Relaxed structures: R-3m PtCoO2(0001) on Cmc21 Si2N2O(010)

13 cells of PtCoO2(0001) on 2 of Si2N2O(010), with [7-5-20] along [001]; the film is strained by +0.9% and −4.5% in the plane and +0.9% along its normal. The learned potential PET-MAD placed the film on the substrate, for up to three pairs of terminations. DFT then relaxed up to 6 Å on each side of the interface, with the rest of the substrate held and the rest of the film rigid, and the same atoms of each slab alone.

The interface (26 Co, 56 N, 80 O, 26 Pt and 56 Si atoms), relaxed in r2SCAN+rVV10:
244
Lattice="-9.6977 0 0 -4.8488 -8.8743 0 0 0 43.2" pbc="T T F"
N -11.4 -6.299 6.781
N -6.551 -6.299 6.781
O -9.278 -4.438 6.766
O -4.429 -4.438 6.766
N -6.549 -2.571 6.776
N -1.7 -2.571 6.776
Si -9.896 -5.891 7.137
Si -5.048 -5.891 7.137
Si -9.896 -2.983 7.136
Si -5.047 -2.983 7.136
O -7.172 0.001 7.674
O -2.323 0.001 7.674
Si -12.106 -7.269 7.945
Si -7.257 -7.269 7.945
Si -7.256 -1.605 7.943
Si -2.407 -1.605 7.943
N -8.926 -6.816 8.161
N -4.077 -6.816 8.161
N -8.926 -2.057 8.159
N -4.077 -2.057 8.159
N -11.377 -6.979 9.528
N -6.528 -6.979 9.528
N -6.528 -1.897 9.528
N -1.679 -1.897 9.528
Si -9.7 -7.303 9.657
Si -4.851 -7.303 9.657
Si -9.699 -1.571 9.654
Si -4.85 -1.571 9.654
O -9.392 0 9.898
O -4.543 0 9.898
O -11.881 -4.438 10.399
O -7.032 -4.438 10.399
Si -12.12 -6.017 10.742
Si -7.271 -6.017 10.742
Si -7.271 -2.859 10.742
Si -2.422 -2.859 10.742
N -8.947 -6.378 10.899
N -4.098 -6.378 10.899
N -8.947 -2.494 10.899
N -4.098 -2.494 10.899
N -11.373 -6.367 12.259
N -6.524 -6.367 12.259
N -6.524 -2.507 12.259
N -1.675 -2.507 12.259
Si -9.699 -6.005 12.407
Si -4.85 -6.005 12.407
Si -9.699 -2.869 12.407
Si -4.85 -2.869 12.407
O -9.443 -4.437 12.747
O -4.594 -4.437 12.747
O -7.019 0 13.151
O -2.17 0 13.151
Si -12.123 -7.306 13.492
Si -7.274 -7.306 13.492
Si -7.274 -1.568 13.492
Si -2.425 -1.568 13.492
N -8.948 -6.944 13.639
N -4.1 -6.944 13.639
N -8.948 -1.93 13.639
N -4.1 -1.93 13.639
N -11.373 -6.944 15.004
N -6.524 -6.944 15.004
N -6.524 -1.93 15.004
N -1.675 -1.93 15.004
Si -9.699 -7.306 15.152
Si -4.85 -7.306 15.152
Si -9.699 -1.568 15.152
Si -4.85 -1.568 15.152
O -9.443 0 15.492
O -4.594 0 15.492
O -11.867 -4.437 15.896
O -7.019 -4.437 15.896
Si -12.123 -6.005 16.236
Si -7.274 -6.005 16.236
Si -7.274 -2.869 16.236
Si -2.425 -2.869 16.236
N -8.948 -6.367 16.384
N -4.1 -6.367 16.384
N -8.949 -2.507 16.384
N -4.1 -2.507 16.384
N -11.373 -6.367 17.749
N -6.524 -6.367 17.749
N -6.524 -2.507 17.749
N -1.675 -2.507 17.749
Si -9.699 -6.005 17.896
Si -4.85 -6.005 17.896
Si -9.699 -2.869 17.896
Si -4.85 -2.869 17.896
O -9.443 -4.437 18.237
O -4.594 -4.437 18.237
O -7.019 0 18.64
O -2.17 0 18.64
Si -12.123 -7.306 18.981
Si -7.274 -7.306 18.981
Si -7.274 -1.568 18.981
Si -2.425 -1.568 18.981
N -8.948 -6.944 19.128
N -4.1 -6.944 19.128
N -8.948 -1.93 19.128
N -4.1 -1.93 19.128
N -6.491 -6.955 20.479
N -11.35 -6.945 20.485
N -6.552 -1.933 20.498
N -1.697 -1.925 20.49
Si -9.677 -7.312 20.648
Si -9.714 -1.572 20.641
Si -4.877 -1.572 20.634
Si -4.817 -7.303 20.668
O -9.434 -0.006 20.999
O -4.59 -0.01 20.986
O -6.99 -4.457 21.373
O -11.846 -4.436 21.381
Si -12.064 -6.007 21.729
Si -7.216 -6.025 21.713
Si -7.314 -2.903 21.713
Si -2.49 -2.879 21.691
N -4.171 -2.558 21.85
N -8.89 -6.368 21.866
N -4.044 -6.34 21.912
N -9.004 -2.576 21.85
N -11.274 -6.412 23.21
N -6.376 -6.434 23.177
N -6.622 -2.55 23.243
N -1.758 -2.479 23.182
Si -9.62 -6.053 23.401
Si -4.758 -5.931 23.448
Si -9.8 -2.9 23.362
Si -4.936 -2.74 23.407
O -7.387 -0.021 23.547
O -9.559 -4.463 23.802
O -4.642 -4.326 23.869
Si -11.997 -7.49 24.333
Si -7.476 -1.474 24.309
N -4.247 -1.534 24.41
Si -7.096 -7.193 24.524
N -8.773 -6.963 24.541
N -9.117 -1.935 24.547
Si -2.534 -1.661 24.473
O -1.927 -0.032 24.551
N -3.857 -6.753 24.737
Pt -4.459 -1.011 26.434
Pt -13.889 -8.15 26.515
Pt -11.268 -7.711 26.466
Pt -6.213 -6.351 26.484
Pt -3.415 -5.722 26.523
Pt -5.138 -3.709 26.528
Pt -2.449 -2.729 26.49
Pt -9.537 -2.083 26.512
Pt -6.996 -1.492 26.5
Pt -8.777 -6.933 26.56
Pt -10.466 -4.824 26.555
Pt -7.826 -4.163 26.555
Pt -1.881 -0.106 26.638
O -4.494 -0.811 28.543
O -13.824 -8.348 28.578
O -11.193 -7.66 28.631
O -8.62 -6.958 28.598
O -5.975 -6.254 28.643
O -3.352 -5.56 28.574
O -10.465 -4.904 28.578
O -7.839 -4.218 28.609
O -5.226 -3.565 28.565
O -2.626 -2.892 28.64
O -9.709 -2.174 28.582
O -7.089 -1.499 28.646
O -1.878 -0.128 28.607
Co -12.298 -8.806 29.595
Co -9.693 -8.122 29.585
Co -7.083 -7.419 29.59
Co -4.466 -6.747 29.577
Co -11.557 -6.078 29.575
Co -8.949 -5.388 29.573
Co -6.329 -4.706 29.588
Co -3.718 -4.022 29.587
Co -10.814 -3.333 29.583
Co -8.198 -2.646 29.589
Co -5.585 -1.966 29.572
Co -2.986 -1.303 29.578
Co -0.367 -0.614 29.581
O -8.177 -8.598 30.567
O -5.567 -7.903 30.569
O -12.653 -7.222 30.571
O -10.047 -6.544 30.575
O -7.444 -5.853 30.578
O -4.823 -5.189 30.576
O -11.91 -4.497 30.574
O -9.296 -3.817 30.569
O -6.682 -3.12 30.573
O -4.077 -2.45 30.571
O -1.472 -1.768 30.575
O -8.564 -1.086 30.579
O -5.939 -0.411 30.578
Pt -8.185 -8.591 32.581
Pt -5.574 -7.909 32.581
Pt -12.661 -7.226 32.581
Pt -10.05 -6.543 32.581
Pt -7.439 -5.861 32.581
Pt -4.828 -5.178 32.581
Pt -11.915 -4.495 32.581
Pt -9.304 -3.813 32.581
Pt -6.693 -3.13 32.581
Pt -4.082 -2.447 32.581
Pt -1.471 -1.765 32.581
Pt -8.558 -1.082 32.581
Pt -5.947 -0.4 32.581
O -8.19 -8.592 34.552
O -5.579 -7.909 34.552
O -12.665 -7.227 34.552
O -10.055 -6.544 34.552
O -7.444 -5.861 34.552
O -4.833 -5.179 34.552
O -11.919 -4.496 34.552
O -9.309 -3.813 34.552
O -6.698 -3.131 34.552
O -4.087 -2.448 34.552
O -1.476 -1.766 34.552
O -8.563 -1.083 34.552
O -5.952 -0.4 34.552
Co -13.764 -8.386 35.576
Co -11.153 -7.704 35.576
Co -8.542 -7.021 35.576
Co -5.931 -6.338 35.576
Co -3.32 -5.656 35.576
Co -10.407 -4.973 35.576
Co -7.796 -4.29 35.576
Co -5.185 -3.608 35.576
Co -2.574 -2.925 35.576
Co -9.661 -2.243 35.576
Co -7.05 -1.56 35.576
Co -4.439 -0.877 35.576
Co -1.828 -0.195 35.576
O -12.258 -8.854 36.472
O -9.647 -8.171 36.472
O -7.036 -7.488 36.472
O -4.425 -6.806 36.472
O -11.512 -6.123 36.472
O -8.901 -5.44 36.472
O -6.29 -4.758 36.472
O -3.679 -4.075 36.472
O -10.766 -3.393 36.472
O -8.155 -2.71 36.472
O -5.544 -2.027 36.472
O -2.933 -1.345 36.472
O -10.02 -0.662 36.472

The strained slab of R-3m PtCoO2(0001) alone (26 Co, 52 O and 26 Pt atoms), relaxed in r2SCAN+rVV10:
104
Lattice="-9.6977 0 0 -4.8488 -8.8743 0 0 0 23.04" pbc="T T F"
Pt -13.798 -8.344 6.553
Pt -11.188 -7.662 6.553
Pt -8.576 -6.979 6.553
Pt -5.966 -6.296 6.553
Pt -3.355 -5.614 6.553
Pt -10.441 -4.931 6.553
Pt -7.83 -4.248 6.553
Pt -5.22 -3.566 6.553
Pt -2.609 -2.883 6.553
Pt -9.696 -2.2 6.553
Pt -7.085 -1.518 6.553
Pt -4.474 -0.835 6.553
Pt -1.863 -0.152 6.553
O -13.817 -8.328 8.63
O -11.206 -7.645 8.63
O -8.595 -6.963 8.631
O -5.985 -6.28 8.631
O -3.373 -5.597 8.631
O -10.46 -4.915 8.631
O -7.849 -4.232 8.631
O -5.239 -3.55 8.63
O -2.627 -2.867 8.631
O -9.714 -2.184 8.631
O -7.103 -1.501 8.631
O -4.492 -0.819 8.631
O -1.882 -0.136 8.631
Co -12.307 -8.803 9.615
Co -9.696 -8.121 9.615
Co -7.085 -7.438 9.615
Co -4.474 -6.755 9.615
Co -11.561 -6.073 9.615
Co -8.95 -5.39 9.615
Co -6.339 -4.707 9.615
Co -3.728 -4.025 9.615
Co -10.815 -3.342 9.615
Co -8.204 -2.66 9.615
Co -5.593 -1.977 9.615
Co -2.982 -1.294 9.615
Co -0.371 -0.612 9.615
O -8.186 -8.595 10.611
O -5.575 -7.913 10.611
O -12.662 -7.23 10.611
O -10.051 -6.548 10.611
O -7.44 -5.865 10.611
O -4.829 -5.182 10.61
O -11.916 -4.5 10.611
O -9.305 -3.817 10.611
O -6.694 -3.134 10.611
O -4.083 -2.452 10.611
O -1.472 -1.769 10.611
O -8.559 -1.087 10.61
O -5.948 -0.404 10.61
Pt -8.191 -8.595 12.617
Pt -5.58 -7.912 12.617
Pt -12.667 -7.229 12.617
Pt -10.056 -6.547 12.617
Pt -7.445 -5.864 12.617
Pt -4.834 -5.181 12.617
Pt -11.921 -4.499 12.617
Pt -9.31 -3.816 12.617
Pt -6.699 -3.134 12.617
Pt -4.088 -2.451 12.617
Pt -1.477 -1.768 12.617
Pt -8.564 -1.086 12.617
Pt -5.953 -0.403 12.617
O -8.195 -8.595 14.588
O -5.584 -7.913 14.588
O -12.671 -7.23 14.588
O -10.06 -6.547 14.588
O -7.449 -5.865 14.588
O -4.838 -5.182 14.588
O -11.925 -4.499 14.588
O -9.314 -3.817 14.588
O -6.703 -3.134 14.588
O -4.093 -2.451 14.588
O -1.482 -1.769 14.588
O -8.568 -1.086 14.588
O -5.957 -0.404 14.588
Co -13.769 -8.39 15.612
Co -11.158 -7.707 15.612
Co -8.547 -7.024 15.612
Co -5.937 -6.342 15.612
Co -3.326 -5.659 15.612
Co -10.412 -4.976 15.612
Co -7.801 -4.294 15.612
Co -5.191 -3.611 15.612
Co -2.58 -2.929 15.612
Co -9.666 -2.246 15.612
Co -7.055 -1.563 15.612
Co -4.445 -0.881 15.612
Co -1.834 -0.198 15.612
O -12.263 -8.857 16.508
O -9.652 -8.174 16.508
O -7.042 -7.492 16.508
O -4.431 -6.809 16.508
O -11.517 -6.127 16.508
O -8.906 -5.444 16.508
O -6.295 -4.761 16.508
O -3.685 -4.079 16.508
O -10.771 -3.396 16.508
O -8.161 -2.713 16.508
O -5.55 -2.031 16.508
O -2.939 -1.348 16.508
O -10.025 -0.665 16.508

The interface (26 Co, 56 N, 80 O, 26 Pt and 56 Si atoms), relaxed in r2SCAN+rVV10:
244
Lattice="-9.6977 0 0 -4.8488 -8.8743 0 0 0 44.8" pbc="T T F"
O -11.606 -8.872 7.213
O -6.757 -8.872 7.213
N -8.96 -7.148 7.756
N -4.111 -7.148 7.756
N -8.959 -1.725 7.756
N -4.11 -1.725 7.756
Si -12.264 -7.533 7.886
Si -7.415 -7.533 7.886
Si -7.413 -1.339 7.883
Si -2.564 -1.339 7.883
N -11.347 -6.918 9.13
N -6.498 -6.918 9.13
N -6.497 -1.954 9.128
N -1.649 -1.954 9.128
Si -9.667 -7.328 9.264
Si -4.818 -7.328 9.264
Si -9.666 -1.543 9.264
Si -4.817 -1.543 9.264
O -14.429 -8.873 9.824
O -9.58 -8.873 9.824
O -11.83 -4.436 10.017
O -6.981 -4.436 10.017
Si -12.13 -5.982 10.37
Si -7.281 -5.982 10.37
Si -7.281 -2.89 10.37
Si -2.433 -2.89 10.37
N -8.947 -6.341 10.498
N -4.098 -6.341 10.498
N -8.948 -2.53 10.498
N -4.099 -2.53 10.498
N -11.372 -6.362 11.868
N -6.524 -6.362 11.868
N -6.523 -2.512 11.867
N -1.674 -2.512 11.867
Si -9.698 -6.002 12.012
Si -4.849 -6.002 12.012
Si -9.698 -2.872 12.012
Si -4.849 -2.872 12.012
O -9.451 -4.437 12.369
O -4.603 -4.437 12.369
O -7.019 0 12.753
O -2.17 0 12.753
Si -12.123 -7.306 13.093
Si -7.274 -7.306 13.093
Si -7.274 -1.568 13.093
Si -2.425 -1.568 13.093
N -8.948 -6.944 13.241
N -4.1 -6.944 13.241
N -8.948 -1.93 13.241
N -4.1 -1.93 13.241
N -11.373 -6.944 14.606
N -6.524 -6.944 14.606
N -6.524 -1.93 14.606
N -1.675 -1.93 14.606
Si -9.699 -7.306 14.753
Si -4.85 -7.306 14.753
Si -9.699 -1.568 14.753
Si -4.85 -1.568 14.753
O -9.443 0 15.094
O -4.594 0 15.094
O -11.867 -4.437 15.498
O -7.019 -4.437 15.498
Si -12.123 -6.005 15.838
Si -7.274 -6.005 15.838
Si -7.274 -2.869 15.838
Si -2.425 -2.869 15.838
N -8.948 -6.367 15.986
N -4.1 -6.367 15.986
N -8.949 -2.507 15.986
N -4.1 -2.507 15.986
N -11.373 -6.367 17.351
N -6.524 -6.367 17.351
N -6.524 -2.507 17.351
N -1.675 -2.507 17.351
Si -9.699 -6.005 17.498
Si -4.85 -6.005 17.498
Si -9.699 -2.869 17.498
Si -4.85 -2.869 17.498
O -9.443 -4.437 17.838
O -4.594 -4.437 17.838
O -7.019 0 18.242
O -2.17 0 18.242
Si -12.123 -7.306 18.583
Si -7.274 -7.306 18.583
Si -7.274 -1.568 18.583
Si -2.425 -1.568 18.583
N -8.948 -6.944 18.73
N -4.1 -6.944 18.73
N -8.948 -1.93 18.73
N -4.1 -1.93 18.73
N -11.373 -6.944 20.095
N -6.524 -6.944 20.095
N -6.524 -1.93 20.095
N -1.675 -1.93 20.095
Si -9.699 -7.306 20.243
Si -4.85 -7.306 20.243
Si -9.699 -1.568 20.243
Si -4.85 -1.568 20.243
O -9.441 0 20.59
O -4.596 0 20.59
O -11.86 -4.436 20.993
O -6.979 -4.421 21.053
Si -12.106 -6.009 21.333
Si -7.235 -6.003 21.344
Si -2.45 -2.872 21.331
N -8.914 -6.355 21.435
Si -7.283 -2.852 21.357
N -4.08 -6.359 21.467
N -8.964 -2.511 21.46
N -4.13 -2.517 21.478
N -11.323 -6.383 22.831
N -6.45 -6.39 22.848
Si -9.66 -5.991 22.925
Si -9.752 -2.897 22.934
N -6.578 -2.469 22.907
N -1.731 -2.526 22.867
Si -4.799 -5.995 22.986
Si -4.908 -2.868 22.982
O -9.466 -4.437 23.263
O -4.601 -4.421 23.335
O -2.309 -0.014 23.522
O -11.896 -8.824 23.82
Si -7.206 -7.353 24.057
N -8.82 -6.826 24.137
Si -7.373 -1.508 24.139
Si -2.522 -1.531 24.06
Si -12.015 -7.218 24.17
N -4.004 -6.896 24.221
N -8.995 -2.048 24.195
N -4.204 -1.913 24.208
N -6.416 -7.22 25.588
N -11.168 -6.749 25.593
N -1.826 -1.749 25.593
Si -4.738 -7.433 25.654
Si -9.489 -6.959 25.672
Si -9.841 -1.897 25.674
Si -4.922 -1.482 25.689
O -9.228 -8.716 25.828
N -6.688 -1.647 25.775
O -9.26 -0.248 25.848
Pt -8.568 -5.799 27.461
Pt -9.873 -3.315 27.502
Pt -6.563 -7.56 27.647
Pt -11.114 -6.501 27.646
Pt -7.297 -2.802 27.566
Pt -2.169 -1.571 27.623
Pt -3.993 -6.859 27.702
Pt -5.757 -4.915 27.679
Pt -2.93 -4.302 27.674
Pt -4.677 -2.301 27.738
Pt -6.747 -0.348 27.716
Pt -9.048 -8.517 27.835
Pt -9.341 -0.573 27.841
O -6.44 -7.673 29.716
O -10.913 -6.327 29.707
O -8.278 -5.621 29.744
O -5.67 -4.949 29.75
O -3.039 -4.276 29.746
O -10.134 -3.615 29.737
O -7.522 -2.945 29.68
O -2.297 -1.542 29.707
O -6.775 -0.158 29.742
O -9.013 -8.377 29.788
O -13.489 -6.975 29.823
O -4.907 -2.26 29.833
O -9.388 -0.833 29.781
Co -7.5 -8.847 30.731
Co -11.984 -7.465 30.747
Co -9.375 -6.778 30.722
Co -6.783 -6.105 30.719
Co -11.23 -4.747 30.715
Co -8.634 -4.076 30.713
Co -6.028 -3.39 30.742
Co -3.393 -2.701 30.746
Co -10.489 -2.036 30.719
Co -7.876 -1.342 30.719
Co -4.904 -8.143 30.754
Co -4.152 -5.425 30.75
Co -5.267 -0.664 30.76
O -13.085 -8.643 31.728
O -10.467 -7.953 31.723
O -7.869 -7.267 31.721
O -5.266 -6.577 31.731
O -12.338 -5.901 31.734
O -9.732 -5.222 31.719
O -7.128 -4.55 31.722
O -4.508 -3.845 31.733
O -1.873 -3.183 31.718
O -8.976 -2.49 31.712
O -6.382 -1.818 31.727
O -3.749 -1.13 31.733
O -1.149 -0.453 31.719
Pt -13.089 -8.636 33.733
Pt -10.478 -7.953 33.733
Pt -7.867 -7.27 33.733
Pt -5.256 -6.588 33.733
Pt -12.343 -5.905 33.733
Pt -9.732 -5.222 33.733
Pt -7.121 -4.54 33.733
Pt -4.511 -3.857 33.733
Pt -1.9 -3.174 33.733
Pt -8.986 -2.492 33.733
Pt -6.375 -1.809 33.733
Pt -3.764 -1.127 33.733
Pt -1.154 -0.444 33.733
O -13.094 -8.636 35.703
O -10.483 -7.954 35.703
O -7.872 -7.271 35.703
O -5.261 -6.588 35.703
O -12.348 -5.906 35.703
O -9.737 -5.223 35.703
O -7.126 -4.54 35.703
O -4.515 -3.858 35.703
O -1.904 -3.175 35.703
O -8.991 -2.492 35.703
O -6.38 -1.81 35.703
O -3.769 -1.127 35.703
O -1.158 -0.445 35.703
Co -8.97 -8.431 36.727
Co -6.359 -7.748 36.727
Co -13.446 -7.065 36.727
Co -10.835 -6.383 36.727
Co -8.224 -5.7 36.727
Co -5.613 -5.017 36.727
Co -3.002 -4.335 36.727
Co -10.089 -3.652 36.727
Co -7.478 -2.969 36.727
Co -4.867 -2.287 36.727
Co -2.256 -1.604 36.727
Co -9.343 -0.921 36.727
Co -6.732 -0.239 36.727
O -4.853 -8.215 37.623
O -11.94 -7.533 37.623
O -9.329 -6.85 37.623
O -6.718 -6.167 37.623
O -4.107 -5.485 37.623
O -11.194 -4.802 37.623
O -8.583 -4.12 37.623
O -5.972 -3.437 37.623
O -3.361 -2.754 37.623
O -10.448 -2.072 37.623
O -7.837 -1.389 37.623
O -5.226 -0.706 37.623
O -2.615 -0.024 37.623
